Relaxed structures: Cd0.625Mg0.375S0.4375Te0.5625/Hg0.6875Zn0.3125Se on GaSb(001)

Each layer is strained to the substrate's lattice, and an alloy is one quasirandom cell.

Bulk Cd0.625Mg0.375S0.4375Te0.5625, strained in its (001) plane (10 Cd, 6 Mg, 7 S and 9 Te atoms), relaxed in r2SCAN+rVV10:
32
Lattice="8.6394 0 0 0 8.6394 0 0 0 12.503" pbc="T T T"
Cd 4.178 4.318 0.573
Mg 4.121 8.634 0.592
Cd 0.171 4.462 0.755
Cd 0.165 8.519 0.837
S 2.239 4.372 2.243
S 2.295 8.59 2.224
Te 6.375 8.574 2.185
Te 6.435 4.383 2.252
Cd 2.222 2.162 3.557
Cd 2.31 6.481 3.722
Cd 6.468 2.119 3.877
Cd 6.307 6.53 4.07
Te 0.116 2.054 5.426
Te 4.234 2.147 5.515
Te 0.089 6.548 5.462
S 4.2 6.551 5.506
Mg 4.316 4.549 6.883
Cd 0.011 4.282 7.091
Mg 4.092 8.467 7.061
Mg 0.176 0 7.286
Te 6.397 8.634 8.64
Te 2.277 4.316 8.699
Te 6.384 4.334 8.72
S 2.212 8.627 8.659
Mg 2.364 1.96 10.126
Cd 2.162 6.601 10.272
Mg 6.262 2.13 10.375
Cd 6.481 6.519 10.486
Te 0.078 2.14 11.678
S 4.219 2.072 11.735
S 0.081 6.521 11.755
S 4.237 6.556 11.785

A superlattice of the two layers (17 Cd, 18 Hg, 7 Mg, 10 S, 24 Se, 14 Te and 6 Zn atoms), relaxed in r2SCAN:
96
Lattice="8.6394 0 0 0 8.6394 0 0 0 36.2509" pbc="T T T"
Cd 0.135 4.344 0.785
Cd 4.207 4.305 0.794
Cd 0.16 8.614 0.843
Mg 4.066 8.638 0.75
Te 6.384 8.598 2.224
S 2.176 4.359 2.332
S 2.227 8.618 2.325
Te 6.484 4.367 2.391
Cd 2.203 2.18 3.662
Cd 2.251 6.48 3.778
Cd 6.458 2.086 3.978
Cd 6.35 6.574 4.122
Te 0.104 2.049 5.515
S 4.205 6.551 5.507
Te 4.223 2.135 5.59
Te 0.087 6.559 5.559
Mg 4.31 4.562 6.881
Mg 4.124 8.431 7.078
Cd 8.618 4.279 7.156
Mg 0.215 0.008 7.349
Te 6.417 0.005 8.648
Te 2.283 4.321 8.695
Te 6.343 4.335 8.74
S 2.256 8.628 8.671
Mg 2.392 1.967 10.099
Cd 2.165 6.601 10.258
Mg 6.264 2.129 10.376
Cd 6.486 6.528 10.475
Te 0.096 2.167 11.63
S 4.223 2.068 11.706
S 0.088 6.515 11.725
S 4.241 6.565 11.753
Cd 4.158 4.32 13.002
Mg 4.138 8.633 13.045
Cd 0.202 4.468 13.241
Cd 0.175 8.537 13.261
S 2.305 8.599 14.639
Te 6.39 8.583 14.606
S 2.271 4.395 14.716
Te 6.42 4.402 14.654
Cd 2.241 2.155 15.968
Cd 2.37 6.537 16.175
Cd 6.474 2.152 16.257
Cd 6.27 6.526 16.474
Te 0.116 2.126 17.787
Te 0.075 6.498 17.785
Te 4.262 1.993 17.907
S 4.233 6.613 17.969
Hg 4.256 4.385 19.292
Zn 4.286 8.447 19.419
Hg 0.065 4.311 19.489
Hg 0.071 8.623 19.591
Se 6.326 8.625 20.835
Se 6.438 4.318 20.859
Se 2.218 4.35 21.003
Se 2.359 8.595 20.959
Hg 6.381 2.16 22.407
Hg 6.455 6.474 22.381
Hg 2.28 2.152 22.48
Hg 2.242 6.48 22.591
Se 8.629 2.154 23.874
Se 8.609 6.479 23.925
Se 4.352 2.291 24.133
Se 4.409 6.345 24.089
Hg 8.585 0.02 25.433
Zn 4.349 4.345 25.513
Hg 8.567 4.297 25.46
Hg 4.341 8.621 25.467
Se 2.271 4.45 26.828
Se 2.138 8.536 26.929
Se 6.482 0.004 27.029
Se 6.341 4.313 26.961
Zn 6.434 2.164 28.24
Zn 2.213 6.473 28.226
Zn 6.434 6.474 28.228
Hg 2.226 2.209 28.281
Se 8.63 6.43 29.398
Se 8.502 2.205 29.532
Se 4.333 6.594 29.56
Se 4.473 2.057 29.696
Hg 8.532 8.592 30.932
Hg 4.414 4.379 31.049
Zn 4.362 8.61 31.003
Hg 8.507 4.379 31.071
Se 2.248 0.004 32.273
Se 2.146 4.299 32.436
Se 6.346 8.596 32.475
Se 6.462 4.332 32.711
Hg 2.198 6.522 33.839
Hg 2.162 2.095 33.893
Hg 6.464 2.054 34.13
Hg 6.447 6.557 34.211
Se 0.107 6.504 35.514
Se 0.075 2.136 35.558
Se 4.226 2.108 35.585
Se 4.197 6.52 35.6
